Relaxed structures: Ge0.875Sn0.125/Si0.875Sn0.125 on Si0.25Ge0.75(110)

Each layer is strained to the substrate's lattice, and an alloy is one quasirandom cell.

A superlattice of the two layers (Ge56Si56Sn16), relaxed in r2SCAN:
128
Lattice="7.9139 0 0 0 11.192 0 0 0 32.2872" pbc="T T T"
Ge 0.009 0.038 1.019
Ge 3.968 0.069 1.039
Ge 2 4.102 1.047
Ge 5.913 4.117 1.026
Ge 3.965 5.566 1.023
Ge 2.011 9.786 1.033
Ge 7.906 5.466 1.146
Ge 5.929 9.886 1.153
Ge 1.998 2.733 3.025
Ge 1.981 8.34 3.012
Ge 3.964 1.393 3.079
Ge 7.908 1.403 3.07
Ge 5.914 2.807 3.088
Ge 3.984 6.968 3.066
Ge 7.885 6.971 3.065
Ge 5.931 8.438 3.089
Ge 7.834 5.598 5.066
Ge 5.923 9.888 5.066
Ge 4.011 0.134 5.156
Ge 7.859 0.117 5.161
Sn 1.989 4.125 5.167
Ge 5.911 4.164 5.158
Ge 4.019 5.674 5.17
Sn 1.991 9.761 5.181
Ge 3.986 1.384 7.29
Ge 7.88 1.378 7.288
Ge 5.935 2.84 7.271
Sn 0.045 6.876 7.288
Ge 3.936 6.906 7.295
Sn 5.871 8.545 7.26
Ge 1.974 2.742 7.359
Ge 2.069 8.394 7.368
Ge 3.964 0.039 9.369
Ge 7.913 0.019 9.358
Ge 1.995 4.137 9.369
Ge 5.916 4.136 9.358
Ge 7.901 5.486 9.443
Ge 3.969 5.567 9.353
Ge 1.998 9.793 9.356
Ge 5.926 9.864 9.442
Ge 1.995 2.729 11.319
Ge 1.979 8.335 11.319
Ge 3.966 1.394 11.39
Ge 7.901 1.406 11.389
Ge 5.912 2.811 11.407
Ge 3.984 6.972 11.388
Ge 7.879 6.977 11.368
Ge 5.928 8.438 11.393
Ge 7.833 5.597 13.365
Ge 5.92 9.89 13.368
Ge 4.009 0.143 13.472
Ge 7.857 0.122 13.482
Sn 1.988 4.117 13.465
Ge 5.908 4.16 13.481
Ge 4.016 5.674 13.49
Sn 1.99 9.763 13.482
Ge 3.982 1.37 15.623
Ge 7.881 1.366 15.622
Ge 5.932 2.848 15.605
Sn 0.048 6.87 15.591
Ge 3.928 6.892 15.624
Sn 5.866 8.546 15.565
Ge 1.973 2.76 15.676
Ge 2.068 8.414 15.681
Si 1.99 4.174 17.622
Si 5.918 4.189 17.612
Si 3.966 5.534 17.618
Si 1.993 9.815 17.614
Si 3.962 11.183 17.631
Si 7.91 11.171 17.62
Si 7.903 5.456 17.689
Si 5.926 9.906 17.682
Si 1.99 2.673 19.4
Si 1.975 8.283 19.418
Si 3.971 1.433 19.486
Si 7.892 1.435 19.494
Si 5.911 2.797 19.508
Si 3.99 7.007 19.5
Si 7.87 7.001 19.472
Si 5.929 8.426 19.493
Si 7.798 5.567 21.332
Si 5.922 9.944 21.333
Si 4.048 0.155 21.45
Sn 1.99 4.15 21.447
Si 7.826 0.129 21.469
Si 5.904 4.181 21.466
Si 4.046 5.666 21.473
Sn 1.998 9.819 21.469
Sn 5.833 8.535 23.445
Si 3.992 1.408 23.487
Si 7.876 1.405 23.487
Si 5.934 2.824 23.471
Sn 0.069 6.901 23.473
Si 3.903 6.901 23.491
Si 1.975 2.701 23.561
Si 2.107 8.381 23.569
Si 3.967 0.021 25.448
Si 1.993 4.14 25.447
Si 5.917 4.17 25.428
Si 3.963 5.537 25.434
Si 2.006 9.806 25.438
Si 0.003 11.19 25.429
Si 7.906 5.439 25.537
Si 5.928 9.924 25.537
Si 3.97 1.432 27.327
Si 7.898 1.431 27.327
Si 1.993 2.676 27.256
Si 5.912 2.796 27.343
Si 3.991 7.003 27.331
Si 7.875 6.993 27.318
Si 1.978 8.288 27.261
Si 5.933 8.429 27.339
Si 7.8 5.566 29.184
Si 5.925 9.943 29.182
Si 4.05 0.147 29.284
Si 7.828 0.122 29.3
Sn 1.991 4.158 29.298
Si 5.907 4.185 29.298
Si 4.05 5.665 29.306
Sn 1.999 9.817 29.318
Si 3.996 1.423 31.301
Si 7.876 1.418 31.301
Si 5.936 2.813 31.285
Sn 0.068 6.909 31.317
Si 3.91 6.914 31.311
Sn 5.836 8.53 31.287
Si 1.977 2.682 31.389
Si 2.109 8.362 31.404
